Relaxed structures from a DFT study of these cases:
- a layer of atomic O on the Ni/Si-terminated NiSi(111) surface; axes b < a < c, 5.2 O atoms/nm²
- subsurface interstitial O under the Ni/Si-terminated NiSi(111) surface; axes b < a < c
- inward diffusion of O at the Ni/Si-terminated NiSi(111) surface; axes b < a < c
- outward diffusion of O at the Ni/Si-terminated NiSi(111) surface; axes b < a < c
- the transition state for diffusion of O into the Ni/Si-terminated NiSi(111) surface; axes b < a < c

They can include metastable forms, forms that only their symmetry keeps from distorting, and reference structures, such as a clean host or a free molecule. Many lattices were held, and may come from another functional. Learned potentials proposed many of the starting structures, and made any amorphous part.

A slab (36 Ni, 4 O and 40 Si atoms), relaxed in rev-vdW-DF2 with the first 26 atoms held:
80
Lattice="10.154 0 0 -0.47 7.5943 0 0 0 24.3" pbc="T T F"
Si 8.977 0.833 5.5
Si 3.665 4.63 5.5
Ni 1.128 0.699 5.714
Ni 5.97 4.496 5.714
Si 5.958 2.223 5.849
Si 0.646 6.02 5.849
Si 3.379 1.497 5.925
Si 8.221 5.294 5.925
Ni 8.209 3.022 6.06
Ni 2.897 6.819 6.06
Si 0.36 2.887 6.274
Si 5.202 6.684 6.274
Ni 7.278 0.711 7.01
Ni 1.966 4.508 7.01
Ni 4.285 3.147 7.279
Ni 9.127 6.944 7.279
Si 1.049 0.97 8.015
Si 5.891 4.768 8.015
Ni 3.354 0.836 8.229
Ni 8.196 4.633 8.229
Si 5.605 1.635 8.44
Si 8.184 2.361 8.365
Si 0.293 5.432 8.44
Si 2.872 6.158 8.365
Ni 0.281 3.159 8.575
Ni 5.123 6.956 8.575
Si 2.583 3.017 8.765
Si 7.425 6.817 8.771
Ni 4.191 4.648 9.541
Ni 9.504 0.852 9.551
Ni 6.48 3.3 9.804
Ni 1.172 7.095 9.799
Si 3.229 1.134 10.541
Si 8.067 4.932 10.532
Ni 5.549 0.999 10.725
Ni 0.234 4.802 10.751
Si 7.804 1.777 10.914
Si 0.199 2.529 10.903
Si 2.499 5.575 10.927
Si 5.058 6.305 10.915
Ni 2.446 3.307 11.07
Ni 7.299 7.09 11.078
Si 4.768 3.201 11.327
Si 9.62 6.98 11.33
Ni 1.514 1.027 12.058
Ni 6.374 4.814 12.075
Ni 8.66 3.452 12.283
Ni 3.389 7.216 12.268
Si 5.396 1.27 13.019
Ni 7.724 1.149 13.149
Si 0.111 5.053 13.081
Ni 2.426 4.953 13.205
Si 2.372 2.738 13.399
Si 7.289 6.456 13.414
Si 9.965 1.987 13.534
Ni 4.653 3.477 13.602
Ni 9.485 7.277 13.618
Si 4.663 5.752 13.651
Si 6.939 3.28 13.808
Si 1.651 7.069 13.753
Ni 3.522 1.158 14.342
Ni 8.577 4.945 14.573
Ni 5.845 7.406 14.845
Ni 0.825 3.691 14.927
Si 7.814 1.418 15.508
Si 2.34 5.378 15.616
O 4.807 0.814 15.791
Ni -0.062 1.453 15.775
Ni 1.384 7.444 15.91
Si 2.199 2.159 15.997
Ni 6.759 3.488 16.031
Ni 4.686 5.257 15.986
Si 9.451 6.752 16.047
Si 6.941 5.769 16.102
Si 9.075 3.418 16.293
Si 5.063 2.189 16.913
Si 4.572 7.194 17.024
O 3.431 2.612 17.069
O 8.163 6.416 17.104
O 5.312 0.895 18.062

A slab (36 Ni, 4 O and 40 Si atoms), relaxed in rev-vdW-DF2 with the first 26 atoms held:
80
Lattice="10.154 0 0 -0.47 7.5943 0 0 0 24.3" pbc="T T F"
Si 8.977 0.833 5.5
Si 3.665 4.63 5.5
Ni 1.128 0.699 5.714
Ni 5.97 4.496 5.714
Si 5.958 2.223 5.849
Si 0.646 6.02 5.849
Si 3.379 1.497 5.925
Si 8.221 5.294 5.925
Ni 8.209 3.022 6.06
Ni 2.897 6.819 6.06
Si 0.36 2.887 6.274
Si 5.202 6.684 6.274
Ni 7.278 0.711 7.01
Ni 1.966 4.508 7.01
Ni 4.285 3.147 7.279
Ni 9.127 6.944 7.279
Si 1.049 0.97 8.015
Si 5.891 4.768 8.015
Ni 3.354 0.836 8.229
Ni 8.196 4.633 8.229
Si 5.605 1.635 8.44
Si 8.184 2.361 8.365
Si 0.293 5.432 8.44
Si 2.872 6.158 8.365
Ni 0.281 3.159 8.575
Ni 5.123 6.956 8.575
Si 2.586 3.022 8.785
Si 7.428 6.819 8.766
Ni 4.188 4.653 9.548
Ni 9.51 0.859 9.553
Ni 6.488 3.299 9.799
Ni 1.182 7.09 9.803
Si 3.238 1.142 10.528
Si 8.081 4.938 10.525
Ni 0.241 4.802 10.741
Ni 5.564 1.007 10.75
Si 7.814 1.788 10.922
Si 0.215 2.536 10.896
Si 5.064 6.319 10.898
Si 2.491 5.566 10.964
Ni 2.473 3.299 11.111
Ni 7.311 7.099 11.068
Si 4.789 3.182 11.321
Si 9.628 6.978 11.329
Ni 1.528 1.024 12.048
Ni 6.394 4.818 12.062
Ni 8.666 3.46 12.302
Ni 3.36 7.259 12.265
Si 5.379 1.28 13.083
Si 0.135 5.078 13.059
Ni 7.705 1.137 13.156
Ni 2.45 4.907 13.267
Si 9.979 1.947 13.446
Si 4.663 5.752 13.434
Si 7.301 6.472 13.388
Si 2.471 2.631 13.499
Ni 4.664 3.46 13.572
Ni 9.523 7.261 13.617
Si 6.943 3.305 13.844
Si 1.702 7.127 13.791
Ni 3.691 1.078 14.644
Ni 8.574 4.995 14.564
Ni 5.674 7.343 14.746
Ni 0.752 3.64 14.798
Si 7.712 1.356 15.504
Ni 4.66 5.077 15.615
Si 2.363 5.381 15.612
Ni 9.961 1.379 15.681
Ni 1.287 7.36 15.947
Si 1.929 2.03 16.032
Si 6.8 5.876 16.042
Ni 6.849 3.596 16.069
Si 9.339 6.717 16.055
Si 9.109 3.385 16.215
O 4.717 1.518 16.344
Si 4.326 3.204 16.729
O 8.024 6.434 17.096
O 2.771 2.839 17.244
Si 6.091 1.469 17.398
O 5.635 3.096 17.857

A slab (36 Ni, 4 O and 40 Si atoms), relaxed in rev-vdW-DF2 with the first 26 atoms held:
80
Lattice="10.154 0 0 -0.47 7.5943 0 0 0 24.3" pbc="T T F"
Si 8.977 0.833 5.5
Si 3.665 4.63 5.5
Ni 1.128 0.699 5.714
Ni 5.97 4.496 5.714
Si 5.958 2.223 5.849
Si 0.646 6.02 5.849
Si 3.379 1.497 5.925
Si 8.221 5.294 5.925
Ni 8.209 3.022 6.06
Ni 2.897 6.819 6.06
Si 0.36 2.887 6.274
Si 5.202 6.684 6.274
Ni 7.278 0.711 7.01
Ni 1.966 4.508 7.01
Ni 4.285 3.147 7.279
Ni 9.127 6.944 7.279
Si 1.049 0.97 8.015
Si 5.891 4.768 8.015
Ni 3.354 0.836 8.229
Ni 8.196 4.633 8.229
Si 5.605 1.635 8.44
Si 8.184 2.361 8.365
Si 0.293 5.432 8.44
Si 2.872 6.158 8.365
Ni 0.281 3.159 8.575
Ni 5.123 6.956 8.575
Si 2.582 3.015 8.764
Si 7.427 6.82 8.775
Ni 4.187 4.647 9.533
Ni 9.506 0.852 9.557
Ni 6.488 3.299 9.8
Ni 1.175 7.096 9.811
Si 3.232 1.14 10.538
Si 8.07 4.933 10.531
Ni 5.556 0.992 10.709
Ni 0.229 4.804 10.752
Si 7.808 1.774 10.925
Si 0.203 2.531 10.909
Si 2.495 5.573 10.942
Si 5.063 6.299 10.907
Ni 2.447 3.315 11.069
Ni 7.308 7.087 11.088
Si 4.774 3.197 11.303
Si 9.628 6.989 11.345
Ni 1.527 1.039 12.077
Ni 6.388 4.814 12.077
Ni 8.651 3.448 12.287
Ni 3.392 7.223 12.252
Si 5.405 1.276 12.995
Si 0.129 5.053 13.084
Ni 7.723 1.146 13.173
Ni 2.462 4.988 13.258
Si 2.352 2.78 13.393
Si 7.315 6.445 13.432
Si 9.957 1.995 13.537
Ni 4.657 3.481 13.559
Si 4.698 5.767 13.587
Ni 9.506 7.282 13.644
Si 6.933 3.284 13.85
Si 1.654 7.075 13.777
Ni 3.505 1.188 14.274
Ni 8.599 4.921 14.576
Ni 0.804 3.684 14.934
Ni 5.866 7.359 14.865
Si 7.819 1.375 15.543
O 4.865 0.869 15.64
Si 2.27 5.361 15.667
Ni -0.047 1.416 15.762
Ni 4.617 5.298 15.89
Si 2.212 2.171 15.991
Si 9.497 6.716 16.041
Ni 1.482 7.482 15.99
Ni 6.775 3.453 16.095
Si 6.93 5.749 16.123
Si 9.087 3.383 16.294
Si 3.756 7.24 16.75
Si 5.041 2.095 16.928
O 3.483 2.771 16.934
O 8.197 6.387 17.087
O 4.808 0.708 17.953
